Relaxed structures from a DFT study of SiHF2 adsorbed on Si-terminated C54-TiSi2(111)

They can include metastable forms and reference structures, such as a clean host or a free molecule. Learned potentials proposed many of the starting structures, and made any amorphous part.

A slab (F2HSi49Ti24), relaxed in rev-vdW-DF2 with the first 30 atoms held:
76
Lattice="11.8869 0 0 -3.2621 11.4608 0 0 0 22.5" pbc="T T F"
Si 0.07 2.651 6
Si 6.014 2.651 6
Si 2.945 6.471 6
Si 8.889 6.471 6
Si -0.123 10.292 6
Si 5.82 10.292 6
Si 3.042 1.896 6.934
Si 8.986 1.896 6.934
Si -0.026 5.716 6.934
Si 5.917 5.716 6.934
Si 2.849 9.536 6.934
Si 8.792 9.536 6.934
Ti 5.072 0.384 7.256
Ti 11.016 0.384 7.256
Ti 2.004 4.204 7.256
Ti 7.947 4.204 7.256
Ti -1.065 8.024 7.256
Ti 4.879 8.024 7.256
Ti -0.968 3.448 8.19
Ti 4.975 3.448 8.19
Ti 1.907 7.269 8.19
Ti 7.85 7.269 8.19
Ti -1.162 11.089 8.19
Ti 4.782 11.089 8.19
Si 1.062 1.936 8.512
Si 7.005 1.936 8.512
Si 3.937 5.757 8.512
Si 9.88 5.757 8.512
Si 0.868 9.577 8.512
Si 6.812 9.577 8.512
Si 3.996 1.208 9.46
Si 9.935 1.211 9.454
Si 6.87 5.04 9.456
Si 0.91 5.052 9.451
Si -2.147 8.856 9.452
Si 3.804 8.851 9.455
Si 2.882 3.466 9.746
Si 8.869 3.465 9.736
Si -0.156 7.287 9.738
Si 5.798 7.277 9.727
Si 2.728 11.092 9.728
Si 8.661 11.091 9.722
Si -0.037 2.731 10.508
Si 5.939 2.73 10.514
Si 2.817 6.509 10.524
Si 8.768 6.523 10.541
Si -0.246 10.338 10.538
Si 5.7 10.344 10.538
Ti 1.978 1.173 11.107
Ti 7.927 1.182 11.13
Ti 4.876 5.012 11.142
Ti 1.798 8.831 11.133
Ti 7.739 8.828 11.12
Ti -1.079 5.011 11.152
Ti 4.94 0.433 11.893
Ti 10.855 0.447 11.884
Ti 7.793 4.295 11.883
Ti -1.236 8.103 11.893
Ti 4.761 8.116 11.876
Ti 1.84 4.301 12.017
Si 3.812 2.696 12.252
Si 9.705 2.757 12.272
Si 0.707 6.606 12.275
Si 6.67 6.581 12.279
Si -2.339 10.402 12.251
Si 3.62 10.389 12.251
Si 0.127 2.561 12.836
Si 6.163 2.607 12.875
Si 9.003 6.45 12.903
Si 3.039 6.584 12.864
Si -0.012 10.282 12.899
Si 5.947 10.263 12.905
H 1.76 4.402 14.007
Si 2.978 3.471 14.292
F 3.949 4.351 15.22
F 2.394 2.354 15.287

A slab (F2HSi49Ti24), relaxed in rev-vdW-DF2 with the first 30 atoms held:
76
Lattice="11.8869 0 0 -3.2621 11.4608 0 0 0 22.5" pbc="T T F"
Si 0.07 2.651 6
Si 6.014 2.651 6
Si 2.945 6.471 6
Si 8.889 6.471 6
Si -0.123 10.292 6
Si 5.82 10.292 6
Si 3.042 1.896 6.934
Si 8.986 1.896 6.934
Si -0.026 5.716 6.934
Si 5.917 5.716 6.934
Si 2.849 9.536 6.934
Si 8.792 9.536 6.934
Ti 5.072 0.384 7.256
Ti 11.016 0.384 7.256
Ti 2.004 4.204 7.256
Ti 7.947 4.204 7.256
Ti -1.065 8.024 7.256
Ti 4.879 8.024 7.256
Ti -0.968 3.448 8.19
Ti 4.975 3.448 8.19
Ti 1.907 7.269 8.19
Ti 7.85 7.269 8.19
Ti -1.162 11.089 8.19
Ti 4.782 11.089 8.19
Si 1.062 1.936 8.512
Si 7.005 1.936 8.512
Si 3.937 5.757 8.512
Si 9.88 5.757 8.512
Si 0.868 9.577 8.512
Si 6.812 9.577 8.512
Si 3.791 8.864 9.446
Si 3.992 1.212 9.458
Si 9.94 1.21 9.459
Si 0.92 5.026 9.457
Si 6.874 5.029 9.457
Si -2.138 8.854 9.453
Si 2.913 3.45 9.732
Si 8.867 3.455 9.738
Si -0.142 7.275 9.736
Si 5.781 7.272 9.726
Si 2.724 11.101 9.733
Si 8.671 11.094 9.736
Si -0.059 2.698 10.542
Si 5.896 2.689 10.539
Si 2.82 6.526 10.536
Si 8.788 6.525 10.526
Si -0.247 10.344 10.537
Si 5.704 10.337 10.536
Ti 1.989 1.184 11.126
Ti 7.934 1.178 11.133
Ti -1.075 5.006 11.142
Ti 4.858 4.987 11.094
Ti 1.793 8.823 11.131
Ti 7.754 8.82 11.113
Ti 10.871 0.448 11.899
Ti 4.921 0.454 11.899
Ti 1.854 4.273 11.9
Ti 7.805 4.27 11.9
Ti -1.212 8.096 11.892
Ti 4.744 8.076 11.939
Si 6.655 6.558 12.238
Si 3.604 10.394 12.237
Si 9.751 2.746 12.266
Si 3.803 2.755 12.261
Si 0.747 6.578 12.265
Si -2.338 10.39 12.275
Si 0.201 2.611 12.902
Si 6.13 2.636 12.9
Si 3.08 6.433 12.89
Si 8.981 6.456 12.888
Si 5.943 10.246 12.892
Si 0 10.254 12.896
Si 5.388 7.661 14.503
F 5.321 6.144 15.102
H 6.679 8.195 15.054
F 4.255 8.448 15.367

A slab (F2HSi49Ti24), relaxed in rev-vdW-DF2 with the first 30 atoms held:
76
Lattice="11.8869 0 0 -3.2621 11.4608 0 0 0 22.5" pbc="T T F"
Si 0.07 2.651 6
Si 6.014 2.651 6
Si 2.945 6.471 6
Si 8.889 6.471 6
Si -0.123 10.292 6
Si 5.82 10.292 6
Si 3.042 1.896 6.934
Si 8.986 1.896 6.934
Si -0.026 5.716 6.934
Si 5.917 5.716 6.934
Si 2.849 9.536 6.934
Si 8.792 9.536 6.934
Ti 5.072 0.384 7.256
Ti 11.016 0.384 7.256
Ti 2.004 4.204 7.256
Ti 7.947 4.204 7.256
Ti -1.065 8.024 7.256
Ti 4.879 8.024 7.256
Ti -0.968 3.448 8.19
Ti 4.975 3.448 8.19
Ti 1.907 7.269 8.19
Ti 7.85 7.269 8.19
Ti -1.162 11.089 8.19
Ti 4.782 11.089 8.19
Si 1.062 1.936 8.512
Si 7.005 1.936 8.512
Si 3.937 5.757 8.512
Si 9.88 5.757 8.512
Si 0.868 9.577 8.512
Si 6.812 9.577 8.512
Si -2.151 8.864 9.446
Si 3.995 1.211 9.459
Si 9.936 1.212 9.458
Si 0.93 5.031 9.458
Si 6.863 5.026 9.457
Si 3.804 8.855 9.454
Si 2.923 3.456 9.739
Si 8.856 3.451 9.731
Si -0.162 7.272 9.728
Si 5.8 7.276 9.735
Si 2.727 11.096 9.735
Si 8.667 11.101 9.733
Si -0.046 2.691 10.539
Si 5.884 2.697 10.541
Si 2.845 6.527 10.524
Si 8.767 6.528 10.533
Si -0.239 10.341 10.536
Si 5.696 10.344 10.538
Ti 1.99 1.18 11.132
Ti 7.933 1.186 11.127
Ti -1.087 4.987 11.093
Ti 4.868 5.006 11.141
Ti 1.809 8.821 11.117
Ti 7.738 8.825 11.133
Ti 4.924 0.448 11.899
Ti 10.867 0.453 11.899
Ti 1.863 4.274 11.902
Ti 7.798 4.272 11.902
Ti -1.199 8.08 11.938
Ti 4.73 8.098 11.892
Si 0.709 6.56 12.245
Si -2.334 10.394 12.243
Si 3.806 2.747 12.267
Si 9.75 2.755 12.258
Si 6.686 6.58 12.265
Si 3.608 10.394 12.274
Si 0.192 2.633 12.901
Si 6.144 2.609 12.902
Si 9.016 6.429 12.881
Si 3.045 6.451 12.884
Si 0.002 10.244 12.896
Si 5.945 10.256 12.897
Si -0.695 7.502 14.499
H -0.753 6.105 15.048
F 0.705 8.088 15.105
F -1.793 8.338 15.364

A slab (F2HSi49Ti24), relaxed in rev-vdW-DF2 with the first 30 atoms held:
76
Lattice="11.8869 0 0 -3.2621 11.4608 0 0 0 22.5" pbc="T T F"
Si 0.07 2.651 6
Si 6.014 2.651 6
Si 2.945 6.471 6
Si 8.889 6.471 6
Si -0.123 10.292 6
Si 5.82 10.292 6
Si 3.042 1.896 6.934
Si 8.986 1.896 6.934
Si -0.026 5.716 6.934
Si 5.917 5.716 6.934
Si 2.849 9.536 6.934
Si 8.792 9.536 6.934
Ti 5.072 0.384 7.256
Ti 11.016 0.384 7.256
Ti 2.004 4.204 7.256
Ti 7.947 4.204 7.256
Ti -1.065 8.024 7.256
Ti 4.879 8.024 7.256
Ti -0.968 3.448 8.19
Ti 4.975 3.448 8.19
Ti 1.907 7.269 8.19
Ti 7.85 7.269 8.19
Ti -1.162 11.089 8.19
Ti 4.782 11.089 8.19
Si 1.062 1.936 8.512
Si 7.005 1.936 8.512
Si 3.937 5.757 8.512
Si 9.88 5.757 8.512
Si 0.868 9.577 8.512
Si 6.812 9.577 8.512
Si 9.929 1.224 9.446
Si 3.998 1.214 9.453
Si 0.927 5.031 9.458
Si 6.868 5.032 9.458
Si 3.795 8.846 9.457
Si -2.138 8.851 9.458
Si 2.921 3.455 9.735
Si 8.861 3.46 9.734
Si -0.145 7.276 9.739
Si 5.787 7.27 9.731
Si 2.731 11.096 9.735
Si 8.656 11.092 9.727
Si -0.046 2.699 10.535
Si 5.89 2.703 10.538
Si 2.816 6.517 10.541
Si 8.772 6.511 10.54
Si -0.224 10.346 10.524
Si 5.698 10.347 10.533
Ti 2.003 1.18 11.117
Ti 7.931 1.184 11.134
Ti -1.078 4.999 11.132
Ti 4.864 5.005 11.127
Ti 1.799 8.826 11.141
Ti 7.731 8.806 11.093
Ti 10.882 0.439 11.938
Ti 4.923 0.457 11.892
Ti 1.856 4.268 11.898
Ti 7.798 4.273 11.899
Ti -1.206 8.093 11.902
Ti 4.729 8.092 11.902
Si 9.745 2.752 12.245
Si -2.358 10.38 12.243
Si 3.8 2.752 12.274
Si 0.738 6.566 12.266
Si 6.681 6.575 12.258
Si 3.616 10.399 12.266
Si 0.196 2.604 12.894
Si 6.137 2.615 12.897
Si 3.076 6.429 12.901
Si 9.01 6.452 12.901
Si -0.023 10.269 12.884
Si 5.946 10.252 12.882
Si 8.137 11.327 14.499
F 0.922 0.438 15.098
H 8.068 9.933 15.053
F 10.313 0.717 15.366

A slab (F2HSi49Ti24), relaxed in rev-vdW-DF2 with the first 30 atoms held:
76
Lattice="11.8869 0 0 -3.2621 11.4608 0 0 0 22.5" pbc="T T F"
Si 0.07 2.651 6
Si 6.014 2.651 6
Si 2.945 6.471 6
Si 8.889 6.471 6
Si -0.123 10.292 6
Si 5.82 10.292 6
Si 3.042 1.896 6.934
Si 8.986 1.896 6.934
Si -0.026 5.716 6.934
Si 5.917 5.716 6.934
Si 2.849 9.536 6.934
Si 8.792 9.536 6.934
Ti 5.072 0.384 7.256
Ti 11.016 0.384 7.256
Ti 2.004 4.204 7.256
Ti 7.947 4.204 7.256
Ti -1.065 8.024 7.256
Ti 4.879 8.024 7.256
Ti -0.968 3.448 8.19
Ti 4.975 3.448 8.19
Ti 1.907 7.269 8.19
Ti 7.85 7.269 8.19
Ti -1.162 11.089 8.19
Ti 4.782 11.089 8.19
Si 1.062 1.936 8.512
Si 7.005 1.936 8.512
Si 3.937 5.757 8.512
Si 9.88 5.757 8.512
Si 0.868 9.577 8.512
Si 6.812 9.577 8.512
Si 9.928 1.224 9.446
Si 3.999 1.215 9.453
Si 0.927 5.032 9.459
Si 6.868 5.033 9.458
Si 3.795 8.847 9.456
Si -2.139 8.852 9.459
Si 2.922 3.456 9.736
Si 8.861 3.462 9.733
Si -0.145 7.277 9.738
Si 5.788 7.271 9.731
Si 2.731 11.097 9.735
Si 8.655 11.097 9.731
Si -0.045 2.7 10.535
Si 5.891 2.705 10.537
Si 2.817 6.519 10.541
Si 8.773 6.512 10.538
Si -0.223 10.348 10.524
Si 5.698 10.349 10.533
Ti 2.005 1.182 11.116
Ti 7.93 1.185 11.133
Ti -1.079 5 11.132
Ti 4.864 5.006 11.127
Ti 1.799 8.827 11.14
Ti 7.733 8.808 11.095
Ti 4.925 0.458 11.892
Ti 1.859 4.272 11.897
Ti 7.799 4.275 11.899
Ti -1.205 8.094 11.9
Ti 4.728 8.093 11.899
Ti 10.885 0.434 11.951
Si 9.745 2.755 12.239
Si -2.357 10.38 12.246
Si 3.799 2.753 12.276
Si 0.738 6.568 12.264
Si 6.678 6.576 12.26
Si 3.616 10.399 12.263
Si 0.197 2.615 12.891
Si 6.137 2.618 12.896
Si 3.076 6.431 12.902
Si 9.006 6.459 12.9
Si 5.947 10.242 12.881
Si -0.025 10.273 12.884
Si 8.178 11.424 14.524
F 0.993 0.496 15.083
F 8.147 9.889 15.075
H 10.463 0.684 15.403
